Relaxed point defects in LaCuOSe (P4/nmm)

Each is one defect in a periodic cell, named by the atoms that it adds and removes. Nearby atoms may have rearranged, and its site needn't be the most stable one. Unless it was free, the lattice is the bulk crystal's, which may come from another functional.

La in place of one O atom (Cu16La17O15Se16, charge +3), loosely relaxed in r2SCAN:
64
Lattice="-8.1143 -8.1143 0 8.1143 -8.1143 0 0 -8.1143 8.8152" pbc="T T T"
O -3.018 -13.2 0.017
O -5.02 -11.216 0.021
O -1.003 -11.18 0.016
O 3.094 -11.099 0.022
O -3.044 -9.14 0.025
O 5.096 -9.115 0.016
O -3.043 -5.062 0.025
O -1.002 -3.021 0.015
O 1.023 -9.121 0.068
O -1.004 -7.101 0.062
O 3.046 -7.101 0.087
O 1.023 -5.082 0.068
La 1.039 -11.17 1.228
La -3.019 -7.101 1.247
La 5.117 -7.1 1.243
La 1.038 -3.032 1.227
La -3.016 -11.174 1.332
La 5.099 -11.141 1.331
La 1.009 -7.102 1.378
La 0.895 -15.214 1.814
Se 3.02 -13.219 2.912
Se -5.001 -13.127 2.912
Se -1.082 -9.213 2.895
Se 3.119 -9.188 2.915
Se -5.106 -9.096 2.917
Se -1.083 -4.99 2.89
Se -1.026 -17.223 3.009
Se -1.026 -13.195 3.01
Cu -7.062 -12.856 4.238
Cu 1.062 -9.46 4.243
Cu -1.451 -7.102 4.179
Cu -4.86 -15.211 4.328
Cu -0.885 -19.26 4.393
Cu -3.052 -17.16 4.445
Cu -3.061 -13.255 4.445
Cu 5.006 -13.232 4.376
Cu -0.885 -11.164 4.411
Cu 3.05 -11.229 4.397
Cu -5.071 -11.093 4.399
Cu -3.12 -9.069 4.374
Cu 1.062 -17.305 4.465
Cu -1.165 -15.204 4.517
Cu 3.059 -15.213 4.486
Cu 1.073 -13.135 4.454
Se 0.867 -7.101 5.025
Se 5.136 -11.179 5.803
Se -2.985 -11.127 5.799
Se 0.971 -15.216 5.859
Se 1.049 -19.243 5.963
Se -3.12 -15.211 6.032
Se 5.026 -15.211 5.956
Se 1.055 -11.197 5.959
La -1.158 -21.175 7.544
La -4.812 -17.584 7.456
La -4.812 -12.847 7.457
La -1.157 -9.254 7.544
La -0.959 -17.219 7.637
La 3.022 -17.17 7.623
La 3.022 -13.26 7.623
La -0.96 -13.212 7.637
La -6.791 -15.215 7.74
O 1.109 -21.339 8.732
O -7.005 -17.206 8.732
O -0.871 -23.329 8.787

La in place of one O atom (Cu16La17O15Se16, charge +5), loosely relaxed in r2SCAN:
64
Lattice="-8.1143 -8.1143 0 8.1143 -8.1143 0 0 -8.1143 8.8152" pbc="T T T"
O -2.953 -13.252 0.004
O 5.162 -9.059 0.008
O 3.088 -7.098 0.018
O -0.576 -15.213 0.226
La 1.054 -11.097 1.146
La 1.055 -3.102 1.15
La -3.032 -11.164 1.24
La 5.085 -11.152 1.238
La 1.045 -7.098 1.23
La -2.844 -7.1 1.286
La 5.1 -7.097 1.257
La 0.588 -15.216 2.635
Se 2.979 -13.27 2.816
Se -5.135 -9.048 2.829
Se -5.107 -13.168 2.906
Se 3 -9.151 2.893
Se -1.012 -9.101 2.866
Se -1.009 -5.095 2.865
Se -1.183 -17.359 3.134
Se -1.184 -13.071 3.135
Cu 5.05 -13.274 4.266
Cu 3.06 -11.189 4.303
Cu -5.023 -11.121 4.31
Cu -3.059 -9.035 4.288
Cu -1.052 -7.097 4.344
Cu 3.05 -7.114 4.305
Cu 1.113 -17.478 4.437
Cu 1.135 -12.955 4.44
Cu 7.206 -11.334 4.408
Cu -0.899 -10.983 4.392
Cu 0.998 -9.13 4.358
Cu 4.88 -9.086 4.442
Cu 1.002 -5.06 4.358
Cu 3.227 -15.215 4.454
Cu -3.231 -13.235 4.472
Cu -1.518 -15.21 4.59
Se 0.919 -15.215 5.664
Se 5.104 -11.283 5.747
Se -2.993 -11.035 5.757
Se 1.006 -7.098 5.803
Se 1.029 -19.284 5.882
Se 5.136 -15.209 5.891
Se 1.021 -11.145 5.885
Se -3.313 -15.22 6.082
La -4.885 -17.699 7.252
La -4.885 -12.73 7.252
La 3.092 -17.144 7.545
La 3.09 -13.283 7.543
La -1.018 -21.249 7.559
La -1 -17.234 7.551
La -1 -13.194 7.551
La -1.018 -9.179 7.562
O 1.173 -21.175 8.579
La -6.444 -15.215 8.633
O 1.174 -9.254 8.58
O 1.023 -17.214 8.741
O 1.023 -13.213 8.74
O -1.026 -19.252 8.793
O 3.124 -19.151 8.758
O -3.176 -17.162 8.776
O -1.001 -15.214 8.783
O -3.177 -13.268 8.773
O 3.123 -11.278 8.758
O -1.024 -11.177 8.794

La in place of one O atom (Cu16La17O15Se16, charge -1), loosely relaxed in r2SCAN:
64
Lattice="-8.1143 -8.1143 0 8.1143 -8.1143 0 0 -8.1143 8.8152" pbc="T T T"
O -3.026 -13.188 0.023
O 5.088 -9.128 0.024
O 3.052 -7.1 0.027
O -1.009 -15.215 0.114
O 0.846 -13.258 0.355
O -7.266 -9.058 0.35
La -3.101 -7.101 1.101
La 1.039 -11.193 1.231
La 5.065 -11.196 1.2
La -3.049 -11.119 1.198
La 0.985 -7.101 1.229
La 1.038 -3.008 1.23
La 5.054 -7.101 1.251
La 0.712 -15.215 1.911
Se -1.103 -9.15 2.821
Se -1.102 -5.052 2.82
Se 3.022 -13.206 2.937
Se -5.059 -13.124 2.85
Se 3.053 -9.189 2.853
Se -5.097 -9.113 2.939
Se -1.129 -17.336 3.104
Se -1.134 -13.095 3.102
Cu 1.007 -9.314 4.223
Cu -1.353 -7.098 4.181
Cu 1.011 -4.903 4.228
Cu -4.949 -15.213 4.352
Cu 3.189 -15.222 4.442
Cu 5.011 -13.25 4.381
Cu -3.218 -13.125 4.442
Cu 1.011 -13.088 4.447
Cu 7.215 -11.321 4.443
Cu 3.088 -11.197 4.418
Cu -5.013 -11.12 4.432
Cu -0.932 -10.994 4.447
Cu 4.903 -9.198 4.438
Cu -3.103 -9.048 4.379
Cu 1.014 -17.314 4.465
Cu -0.917 -15.207 4.567
Se 0.894 -7.107 5.321
Se -2.959 -15.218 5.832
Se 1.069 -19.302 5.929
Se 1.139 -15.207 5.872
Se 5.16 -11.267 5.884
Se 1.061 -11.125 5.929
Se -2.96 -11.04 5.889
Se 5.114 -15.21 5.976
La -4.811 -17.35 7.235
La -4.811 -13.08 7.236
La -0.96 -17.253 7.545
La -0.961 -13.177 7.547
La -0.97 -21.3 7.636
La 3.072 -17.243 7.597
La 3.073 -13.186 7.596
La -0.971 -9.129 7.635
La -6.397 -15.213 8.091
O -2.975 -17.243 8.746
O -2.975 -13.187 8.747
O 3.066 -11.123 8.749
O -0.993 -19.266 8.794
O 3.066 -19.307 8.752
O 1.038 -17.239 8.807
O -0.989 -15.215 8.751
O 1.038 -13.19 8.808
O -0.994 -11.163 8.794

La in place of one O atom (Cu16La17O15Se16, charge -3), loosely relaxed in r2SCAN:
64
Lattice="-8.1143 -8.1143 0 8.1143 -8.1143 0 0 -8.1143 8.8152" pbc="T T T"
O 5.082 -9.127 0.049
O 3.044 -7.101 0.029
O -1.077 -15.216 0.139
O -3.033 -13.19 0.053
O 0.849 -13.255 0.37
O -7.265 -9.062 0.367
La -3.244 -7.101 1.054
La 1.027 -11.189 1.25
La 5.073 -11.202 1.204
La -3.04 -11.112 1.205
La 0.954 -7.103 1.199
La 1.03 -3.012 1.246
La 5.057 -7.102 1.319
La 0.611 -15.216 1.996
Se -1.112 -9.063 2.799
Se -1.11 -5.128 2.797
Se 3.039 -13.243 2.86
Se -5.113 -13.108 2.859
Se 3.007 -9.213 2.86
Se -5.084 -9.082 2.866
Se -1.148 -17.44 3.144
Se -1.138 -12.986 3.144
Cu 0.951 -4.982 4.247
Cu 0.957 -9.205 4.253
Cu -1.236 -7.088 4.306
Cu 3.084 -7.103 4.258
Cu 1.073 -17.402 4.378
Cu 3.202 -15.212 4.406
Cu 5.009 -13.256 4.373
Cu -3.25 -13.054 4.424
Cu 1.083 -13.062 4.384
Cu 7.179 -11.414 4.435
Cu 3.146 -11.274 4.385
Cu -4.994 -11.059 4.385
Cu -0.92 -10.888 4.428
Cu 4.864 -9.243 4.438
Cu -3.109 -9.039 4.365
Cu -0.948 -15.199 4.548
Se 0.924 -7.096 5.498
Se -2.998 -15.209 5.746
Se 1.133 -15.226 5.801
Se 1.069 -19.323 5.929
Se 5.176 -11.295 5.92
Se 1.077 -11.115 5.914
Se -2.941 -11.01 5.906
Se 5.095 -15.212 5.978
La -4.768 -17.341 7.221
La -4.76 -13.085 7.223
La -0.956 -17.267 7.529
La -0.953 -13.165 7.525
La 3.087 -17.253 7.606
La 3.089 -13.175 7.608
La -0.95 -21.34 7.676
La -0.949 -9.091 7.672
La -6.246 -15.214 8.25
O -2.939 -17.264 8.73
O -0.976 -15.216 8.665
O -2.933 -13.166 8.732
O -0.982 -19.278 8.796
O 3.066 -19.294 8.768
O -5.047 -19.248 8.768
O 1.036 -17.243 8.791
O 1.038 -13.188 8.79
O -0.981 -11.152 8.792

La in place of one O atom (Cu16La17O15Se16, charge +4, atomic moments summing to 0.7 μB), loosely relaxed in r2SCAN:
64
Lattice="-8.1143 -8.1143 0 8.1143 -8.1143 0 0 -8.1143 8.8152" pbc="T T T"
O -2.963 -13.264 0.012
O 5.151 -9.052 0.011
O 3.082 -7.101 0.008
La -6.275 -7.105 0.085
O -0.626 -15.218 0.333
La 1.061 -11.115 1.138
La 1.059 -3.088 1.138
La 5.077 -11.169 1.203
La -3.038 -11.145 1.201
La 1.039 -7.1 1.209
La -2.82 -7.098 1.263
La 5.046 -7.102 1.275
La 0.297 -15.22 2.637
Se 2.945 -13.295 2.773
Se -1.026 -9.052 2.835
Se -5.182 -9.016 2.777
Se -1.017 -5.137 2.832
Se -5.108 -13.154 2.91
Se 2.994 -9.165 2.928
Se -1.167 -17.571 3.093
Se -1.16 -12.862 3.08
Cu -3.1 -9.038 4.245
Cu 5.035 -13.268 4.251
Cu 3.112 -11.252 4.299
Cu -5.012 -11.084 4.293
Cu 2.976 -7.093 4.301
Cu 1.133 -17.45 4.445
Cu 3.2 -15.203 4.378
Cu -3.139 -13.272 4.398
Cu 1.134 -12.978 4.43
Cu -0.934 -10.845 4.449
Cu 0.955 -9.039 4.368
Cu 4.964 -9.04 4.416
Cu -1.008 -7.084 4.38
Cu 0.986 -5.152 4.361
Cu 7.191 -11.478 4.466
Cu -1.355 -15.213 4.906
Se 0.949 -15.214 5.705
Se 5.109 -11.303 5.774
Se -3.015 -11.012 5.765
Se 1.029 -19.293 5.86
Se 5.111 -15.214 5.862
Se 1.022 -11.139 5.851
Se 1.007 -7.096 5.894
Se -3.338 -15.209 6.013
La -4.92 -17.65 7.204
La -4.919 -12.781 7.207
La -0.991 -17.256 7.541
La 3.102 -17.162 7.533
La 3.101 -13.268 7.533
La -0.993 -13.171 7.54
La -0.975 -21.32 7.613
La -0.975 -9.111 7.608
O 1.204 -21.209 8.588
O 1.203 -9.226 8.583
O 3.119 -19.166 8.727
O -3.175 -17.151 8.737
O 1.027 -17.222 8.733
O -0.991 -15.213 8.745
O -3.173 -13.277 8.738
O 1.026 -13.207 8.73
O 3.118 -11.263 8.725
O -1.015 -19.265 8.768
O -1.017 -11.164 8.767

La in place of one O atom (Cu16La17O15Se16, charge -2, atomic moments summing to 0.5 μB), loosely relaxed in r2SCAN:
64
Lattice="-8.1143 -8.1143 0 8.1143 -8.1143 0 0 -8.1143 8.8152" pbc="T T T"
O -3.037 -13.188 0.042
O 5.077 -9.126 0.04
O 3.036 -7.1 0.02
O -1.08 -15.215 0.186
O 0.856 -13.281 0.372
O -7.258 -9.035 0.37
La -3.178 -7.1 1.051
La 1.036 -11.201 1.233
La 5.074 -11.202 1.192
La -3.041 -11.112 1.193
La 0.953 -7.101 1.197
La 1.036 -3 1.231
La 5.015 -7.1 1.294
La 0.608 -15.217 1.978
Se -5.104 -13.116 2.843
Se 3.018 -9.193 2.844
Se -1.099 -9.096 2.805
Se -1.102 -5.105 2.801
Se 3.015 -13.209 2.914
Se -5.099 -9.105 2.92
Se -1.154 -17.423 3.128
Se -1.148 -13.008 3.128
Cu 0.994 -9.24 4.242
Cu 0.981 -4.958 4.244
Cu -1.269 -7.1 4.261
Cu 3.117 -7.092 4.313
Cu 1.007 -17.383 4.437
Cu 3.221 -15.213 4.412
Cu 5.019 -13.272 4.352
Cu -3.249 -13.061 4.423
Cu 1.013 -13.062 4.441
Cu 7.191 -11.394 4.436
Cu 3.083 -11.224 4.408
Cu -5.032 -11.091 4.413
Cu -0.904 -10.922 4.434
Cu 4.864 -9.242 4.434
Cu -3.095 -9.036 4.362
Cu -0.898 -15.217 4.571
Se 0.915 -7.101 5.457
Se -2.965 -15.208 5.759
Se 1.156 -15.22 5.83
Se 1.061 -19.329 5.94
Se 5.162 -11.312 5.892
Se 1.068 -11.105 5.938
Se -2.945 -11 5.889
Se 5.114 -15.209 5.984
La -4.757 -17.354 7.195
La -4.757 -13.073 7.195
La -0.953 -17.269 7.527
La -0.952 -13.161 7.526
La 3.083 -17.255 7.595
La 3.083 -13.173 7.597
La -0.952 -21.345 7.675
La -0.951 -9.084 7.673
La -6.235 -15.214 8.204
O -2.935 -17.262 8.729
O -0.989 -15.215 8.692
O -2.935 -13.167 8.728
O -0.981 -19.288 8.79
O 3.068 -19.308 8.751
O -5.046 -19.235 8.751
O 1.035 -17.248 8.791
O 1.035 -13.182 8.791
O -0.981 -11.141 8.788

La in place of one Se atom (Cu16La17O16Se15, charge +1, atomic moments summing to 1.3 μB), loosely relaxed in r2SCAN:
64
Lattice="-8.1143 -8.1143 0 8.1143 -8.1143 0 0 -8.1143 8.8152" pbc="T T T"
O -1.002 -15.216 0.034
O -3.017 -13.186 0.04
O 1.013 -13.186 0.015
O 3.049 -11.172 0.043
O -5.072 -11.142 0.045
O -7.101 -9.127 0.024
O 5.1 -9.131 0.032
O -5.073 -7.1 0.007
O -1.043 -11.211 0.055
O -3.099 -9.164 0.063
O -3.095 -5.036 0.07
O -1.04 -2.991 0.054
La 1.011 -11.135 1.21
La -3.04 -7.103 1.23
La 5.041 -7.104 1.212
La 1.009 -3.069 1.219
La 1.026 -15.208 1.318
La -3.065 -11.18 1.347
La 5.053 -11.131 1.349
La 1.005 -7.097 1.321
Se -1.022 -17.273 2.938
Se -5.111 -13.227 2.907
Se -1.04 -13.156 2.946
Se 3.077 -13.168 2.94
Se -5.04 -9.144 2.944
Se -0.97 -9.1 2.884
Se 3.016 -9.093 2.905
Se -0.979 -5.102 2.886
Cu 1.069 -16.953 4.424
Cu -4.956 -15.228 4.442
Cu -0.691 -15.207 4.38
Cu 1.071 -13.452 4.437
Cu -3.095 -13.241 4.373
Cu 5.117 -13.249 4.363
Cu -7.123 -13.118 4.438
Cu -5.135 -11.202 4.375
Cu 7.122 -11.218 4.378
Cu -0.994 -11.092 4.385
Cu 3.007 -11.117 4.377
Cu 1.006 -9.17 4.441
Cu -2.982 -9.084 4.354
Cu 5.048 -9.092 4.369
Cu -0.983 -7.104 4.426
Cu 2.833 -15.207 4.537
Se 0.995 -19.179 5.844
Se -3.061 -11.156 5.792
Se 1.011 -11.238 5.836
Se 5.068 -11.164 5.799
Se 1.079 -7.093 5.849
Se -2.888 -15.22 5.859
Se 5.105 -15.221 5.853
La 0.842 -15.22 6.968
La 3.201 -17.382 7.53
La 3.204 -13.047 7.531
La -0.992 -21.341 7.604
La -1.219 -17.444 7.599
La -5.108 -17.23 7.613
La -5.101 -13.199 7.615
La -1.221 -12.987 7.592
La -0.987 -9.089 7.601
O 0.99 -17.193 8.633
O 2.974 -15.215 8.613
O 0.989 -13.236 8.625
O -0.998 -15.216 8.726

La in place of one Se atom (Cu16La17O16Se15, charge +3), loosely relaxed in r2SCAN:
64
Lattice="-8.1143 -8.1143 0 8.1143 -8.1143 0 0 -8.1143 8.8152" pbc="T T T"
O -3.011 -13.165 0.017
O -1.038 -11.189 0.018
O 3.066 -11.193 0.025
O -5.047 -11.124 0.023
O -3.076 -9.153 0.024
O 5.104 -9.152 0.016
O 7.098 -7.1 0.002
O -3.075 -5.047 0.027
O -1.039 -3.013 0.021
O 1.01 -1.013 0
La 1.009 -11.151 1.187
La -3.042 -7.101 1.194
La 5.058 -7.103 1.189
La 1.012 -3.049 1.186
La 1.006 -15.212 1.295
La -3.039 -11.157 1.342
La 5.072 -11.154 1.344
La 0.983 -7.099 1.512
Se -5.115 -13.227 2.852
Se -0.976 -9.098 2.858
Se 2.993 -9.085 2.855
Se -0.984 -5.104 2.866
Se -1.015 -17.238 2.975
Se -1.014 -13.174 2.974
Se 3.031 -13.185 2.963
Se -5.084 -9.125 2.966
Cu -3.109 -13.262 4.334
Cu 5.121 -13.259 4.333
Cu -5.126 -11.22 4.344
Cu 2.992 -11.091 4.346
Cu -2.988 -9.068 4.331
Cu 5.001 -9.059 4.336
Cu -4.992 -15.214 4.414
Cu -7.105 -13.121 4.404
Cu 7.166 -11.211 4.358
Cu -0.947 -11.085 4.37
Cu 1.01 -9.189 4.419
Cu -1.085 -7.109 4.39
Cu 1.013 -16.954 4.507
Cu -0.73 -15.201 4.501
Cu 2.761 -15.208 4.476
Cu 1.015 -13.45 4.511
Se -3.039 -11.167 5.731
Se 5.075 -11.155 5.73
Se 1.021 -19.193 5.827
Se -2.957 -15.217 5.847
Se 4.999 -15.218 5.839
Se 1.028 -11.227 5.839
Se 1.02 -7.096 5.798
La 1.045 -15.214 7.203
La -1.242 -17.464 7.524
La 3.281 -17.495 7.51
La -1.244 -12.964 7.52
La 3.275 -12.945 7.514
La -0.973 -21.337 7.572
La -5.114 -17.204 7.577
La -5.111 -13.225 7.576
La -0.974 -9.093 7.572
O 1.017 -17.168 8.54
O 2.975 -15.219 8.522
O 1.012 -13.261 8.543
O -0.931 -15.213 8.576
O 1.012 -21.3 8.813
O -5.07 -15.214 8.814

La in place of one Se atom (Cu16La17O16Se15, charge +5), loosely relaxed in r2SCAN:
64
Lattice="-8.1143 -8.1143 0 8.1143 -8.1143 0 0 -8.1143 8.8152" pbc="T T T"
O -1.017 -15.208 0.066
O -3.02 -13.153 0.061
O 1.008 -13.179 0.069
O -1.04 -11.175 0.069
O 3.066 -11.175 0.066
O -5.041 -11.131 0.065
O -3.068 -9.16 0.067
O -7.1 -9.129 0.066
O 5.093 -9.15 0.056
O -5.066 -7.099 0.068
O -3.068 -5.037 0.071
O -1.043 -3.018 0.065
La 1.02 -11.117 1.178
La -3.007 -7.098 1.177
La 5.03 -7.097 1.163
La 1.016 -3.076 1.164
La 1.009 -15.217 1.347
La -3.047 -11.158 1.393
La 5.065 -11.148 1.385
La 0.984 -7.101 1.413
Se -5.138 -13.25 2.832
Se -0.964 -9.079 2.838
Se 2.979 -9.065 2.832
Se -0.96 -5.123 2.835
Se -1.004 -17.227 3.041
Se -1.004 -13.202 3.049
Se 3.022 -13.206 3.056
Se -5.095 -9.11 3.05
Cu 1.008 -17.709 4.217
Cu -1.471 -15.219 4.234
Cu 3.499 -15.219 4.238
Cu 1.011 -12.744 4.237
Cu -5.056 -15.221 4.435
Cu -3.208 -13.254 4.367
Cu -7.102 -13.186 4.414
Cu 5.23 -13.247 4.367
Cu -5.134 -11.323 4.376
Cu 7.163 -11.317 4.378
Cu -0.952 -11 4.394
Cu 2.983 -10.992 4.384
Cu -2.891 -9.072 4.365
Cu 1.012 -9.132 4.405
Cu 4.911 -9.064 4.363
Cu -1.005 -7.099 4.409
Se -3.041 -11.167 5.72
Se 5.079 -11.147 5.719
Se 1.015 -19.313 5.946
Se 5.128 -15.215 5.945
Se 1.017 -11.117 5.948
Se 1.023 -7.102 5.862
Se -3.071 -15.216 5.962
La 1.044 -15.213 7.005
La -1.269 -17.487 7.531
La 3.298 -17.505 7.521
La -1.267 -12.94 7.542
La 3.307 -12.913 7.517
La -0.969 -21.337 7.624
La -5.118 -17.194 7.634
La -5.115 -13.23 7.641
La -0.961 -9.083 7.632
O 2.913 -15.207 8.346
O 1.011 -17.098 8.39
O 1.017 -13.325 8.401
O -0.888 -15.213 8.459

La in place of one Se atom (Cu16La17O16Se15, charge -1), loosely relaxed in r2SCAN:
64
Lattice="-8.1143 -8.1143 0 8.1143 -8.1143 0 0 -8.1143 8.8152" pbc="T T T"
O -1.008 -15.211 0.036
O 1.014 -13.19 0.015
O -1.076 -11.199 0.033
O 3.099 -11.204 0.036
O -3.109 -9.163 0.044
O 5.142 -9.166 0.037
O -7.1 -9.101 0.037
O -5.083 -7.101 0.024
O -3.046 -5.097 0.01
O 5.068 -5.093 0.013
La 1.011 -11.151 1.224
La -3.041 -7.103 1.218
La 5.053 -7.11 1.221
La 1.012 -3.065 1.211
La 1.009 -15.182 1.34
La -3.092 -11.208 1.328
La 5.116 -11.211 1.315
La 1.006 -7.116 1.251
Se -1.035 -17.346 2.873
Se -5.11 -13.212 2.915
Se -1.08 -13.16 2.861
Se 3.119 -13.182 2.868
Se -5.061 -9.216 2.851
Se -1.009 -9.122 2.891
Se 3.02 -9.111 2.882
Se -0.97 -5.117 2.908
Cu 1.023 -16.547 4.178
Cu 3.021 -11.212 4.345
Cu -3.103 -9.096 4.326
Cu 5.086 -9.142 4.313
Cu -0.93 -19.286 4.399
Cu -3.014 -13.31 4.364
Cu 5.067 -13.302 4.364
Cu -7.091 -13.008 4.414
Cu -0.942 -11.218 4.368
Cu -5.151 -11.117 4.419
Cu 1.005 -8.971 4.37
Cu -0.998 -7.131 4.396
Cu 3.013 -7.12 4.405
Cu -0.839 -14.916 4.758
Cu 2.872 -14.901 4.777
Cu 1.004 -13.355 5.03
Se -3.118 -15.285 5.845
Se -3.033 -11.197 5.778
Se 5.076 -11.204 5.788
Se 1.034 -10.976 5.821
Se 1.018 -19.131 5.934
Se 5.165 -15.269 5.863
Se 1.014 -6.979 5.875
La 1.021 -15.623 6.846
La -1.097 -13.079 7.516
La 3.125 -13.084 7.519
La -1.003 -21.33 7.603
La -1.266 -17.436 7.567
La 3.291 -17.44 7.568
La -5.132 -17.227 7.591
La -5.085 -13.218 7.599
La -0.952 -9.107 7.593
O -0.989 -15.268 8.611
O 3.026 -15.272 8.607
O 1.012 -13.292 8.65
O 1.003 -17.268 8.795
O -0.989 -11.149 8.808
O 3.021 -11.148 8.809

La in place of one Se atom (Cu16La17O16Se15, charge -3), loosely relaxed in r2SCAN:
64
Lattice="-8.1143 -8.1143 0 8.1143 -8.1143 0 0 -8.1143 8.8152" pbc="T T T"
O -1.005 -15.215 0.008
O 1.001 -13.197 0.013
O -7.112 -9.118 0.015
O -5.11 -7.103 0.026
O -1.054 -7.105 0.041
O 3 -7.104 0.04
La -3.037 -11.165 1.216
La 5.078 -11.152 1.211
La 0.994 -11.127 1.17
La -3.065 -7.105 1.233
La 5.025 -7.098 1.18
La 1.002 -3.072 1.177
La 0.984 -15.215 1.331
La 0.962 -7.105 1.325
Se -1.063 -17.3 2.833
Se -1.062 -13.144 2.826
Se 3.086 -13.135 2.772
Se -5.039 -9.183 2.803
Se -5.096 -13.189 2.884
Se -1.027 -9.148 2.899
Se 3.024 -9.134 2.877
Se -1.036 -5.063 2.906
Cu -2.984 -17.169 4.347
Cu -2.978 -13.274 4.344
Cu 3.006 -11.24 4.341
Cu -5.115 -11.098 4.35
Cu 1.009 -9.036 4.34
Cu -0.862 -7.103 4.343
Cu 3.027 -7.107 4.323
Cu -0.921 -19.192 4.367
Cu 4.904 -13.254 4.392
Cu -0.906 -11.259 4.357
Cu -3.178 -9.08 4.371
Cu 1.005 -5.145 4.354
Cu 2.793 -15.134 4.496
Cu 0.949 -17.026 4.735
Cu 0.931 -13.333 4.814
Cu -0.762 -15.174 4.96
Se 1.029 -19.429 5.85
Se 5.286 -15.226 5.81
Se -3.019 -11.182 5.767
Se 5.086 -11.144 5.774
Se 1.04 -10.981 5.841
Se -3.181 -15.22 5.855
Se 1.06 -7.103 5.92
La 1.37 -15.21 6.866
La 3.131 -17.37 7.412
La 3.121 -13.06 7.418
La -1.091 -17.255 7.496
La -1.089 -13.176 7.509
La -0.993 -21.324 7.551
La -5.101 -17.212 7.572
La -5.101 -13.217 7.573
La -0.99 -9.107 7.556
O 5.084 -17.252 8.75
O 0.986 -17.201 8.716
O 0.985 -13.23 8.737
O 5.084 -13.176 8.749
O -1.019 -19.266 8.762
O 3.046 -19.269 8.767
O -3.067 -17.248 8.777
O -3.068 -13.187 8.778
O -1.015 -11.163 8.767
O 3.051 -11.155 8.77

La in place of one Se atom (Cu16La17O16Se15, charge +2, atomic moments summing to 0.7 μB), loosely relaxed in r2SCAN:
64
Lattice="-8.1143 -8.1143 0 8.1143 -8.1143 0 0 -8.1143 8.8152" pbc="T T T"
O -3.007 -13.161 0.029
O -1.035 -11.192 0.027
O 3.066 -11.198 0.034
O -5.051 -11.115 0.033
O 5.11 -9.152 0.029
O -3.079 -9.146 0.029
O -3.074 -5.054 0.031
O -1.032 -3.01 0.026
La 1.01 -11.144 1.189
La -3.036 -7.1 1.19
La 5.047 -7.099 1.186
La 1.011 -3.055 1.189
La 1.006 -15.212 1.295
La -3.04 -11.154 1.34
La 5.076 -11.159 1.34
La 0.99 -7.099 1.41
Se -1.028 -17.263 2.94
Se -5.112 -13.222 2.872
Se -1.042 -13.163 2.947
Se 3.05 -13.17 2.94
Se -5.072 -9.142 2.936
Se -0.978 -9.095 2.872
Se 2.997 -9.088 2.874
Se -0.984 -5.102 2.879
Cu -2.994 -9.074 4.333
Cu 5.008 -9.069 4.344
Cu 1.01 -16.983 4.435
Cu -4.989 -15.211 4.424
Cu -0.73 -15.219 4.423
Cu 2.751 -15.212 4.391
Cu 1.003 -13.454 4.428
Cu -3.109 -13.237 4.366
Cu 5.12 -13.239 4.352
Cu -7.106 -13.116 4.419
Cu -5.112 -11.214 4.36
Cu 7.156 -11.207 4.371
Cu -0.963 -11.093 4.373
Cu 3.01 -11.096 4.361
Cu 1.01 -9.193 4.428
Cu -1.09 -7.103 4.405
Se 1.023 -19.178 5.833
Se -2.933 -15.217 5.84
Se 4.974 -15.217 5.834
Se 1.026 -11.255 5.826
Se -3.042 -11.152 5.77
Se 5.076 -11.149 5.768
Se 1.019 -7.095 5.815
La 1.042 -15.216 7.05
La -1.202 -17.429 7.544
La 3.241 -17.445 7.543
La -1.198 -13.002 7.54
La 3.236 -12.985 7.546
La -0.988 -21.328 7.58
La -5.103 -17.213 7.581
La -5.098 -13.215 7.582
La -0.985 -9.101 7.579
O 1.019 -17.177 8.599
O -0.934 -15.216 8.62
O 2.984 -15.217 8.595
O 1.016 -13.255 8.599
O 1.012 -21.305 8.806
O -5.076 -15.214 8.807
O 7.104 -15.214 8.812
O 1.011 -9.121 8.808

La in place of one Se atom (Cu16La17O16Se15, charge +4, atomic moments summing to 0.6 μB), loosely relaxed in r2SCAN:
64
Lattice="-8.1143 -8.1143 0 8.1143 -8.1143 0 0 -8.1143 8.8152" pbc="T T T"
O -3.005 -13.159 0.038
O 1.008 -13.176 0
O -1.037 -11.191 0.04
O 3.069 -11.197 0.045
O -5.046 -11.116 0.046
O -3.081 -9.153 0.045
O 5.107 -9.155 0.034
O -5.061 -7.1 0
O 7.091 -7.096 0.001
O -3.082 -5.043 0.045
O -1.041 -3.009 0.038
O 1.013 -1.023 0
La 1.016 -11.14 1.193
La -3.032 -7.096 1.196
La 5.048 -7.101 1.18
La 1.009 -3.057 1.188
La 1.008 -15.216 1.265
La -3.04 -11.157 1.356
La 5.075 -11.154 1.359
La 0.97 -7.096 1.48
Se -5.12 -13.229 2.858
Se -0.983 -9.103 2.869
Se 2.996 -9.083 2.865
Se -0.982 -5.101 2.873
Se -1.004 -17.218 3.004
Se -1 -13.199 2.997
Se 3.016 -13.201 2.997
Se -5.101 -9.106 2.997
Cu -3.119 -13.265 4.325
Cu 5.131 -13.266 4.322
Cu -5.132 -11.23 4.346
Cu -2.986 -9.063 4.328
Cu 4.993 -9.052 4.339
Cu -4.996 -15.211 4.423
Cu 2.875 -15.211 4.44
Cu -7.103 -13.117 4.399
Cu 7.177 -11.219 4.36
Cu -0.938 -11.087 4.367
Cu 2.984 -11.081 4.356
Cu 1.011 -9.203 4.402
Cu -1.083 -7.108 4.392
Cu 1.012 -17.031 4.458
Cu -0.83 -15.206 4.454
Cu 1.014 -13.381 4.452
Se -3.038 -11.171 5.731
Se 5.079 -11.156 5.729
Se 1.022 -19.171 5.841
Se 4.989 -15.218 5.846
Se 1.023 -11.255 5.848
Se 1.018 -7.102 5.794
Se -2.944 -15.213 5.856
La 1.046 -15.216 7.143
La -1.251 -17.468 7.539
La 3.284 -17.497 7.527
La -1.25 -12.964 7.544
La 3.291 -12.928 7.53
La -0.978 -21.335 7.568
La -5.111 -17.203 7.577
La -5.112 -13.226 7.578
La -0.971 -9.09 7.58
O 1.015 -17.15 8.518
O 2.958 -15.213 8.48
O 1.018 -13.278 8.514
O -0.92 -15.216 8.551
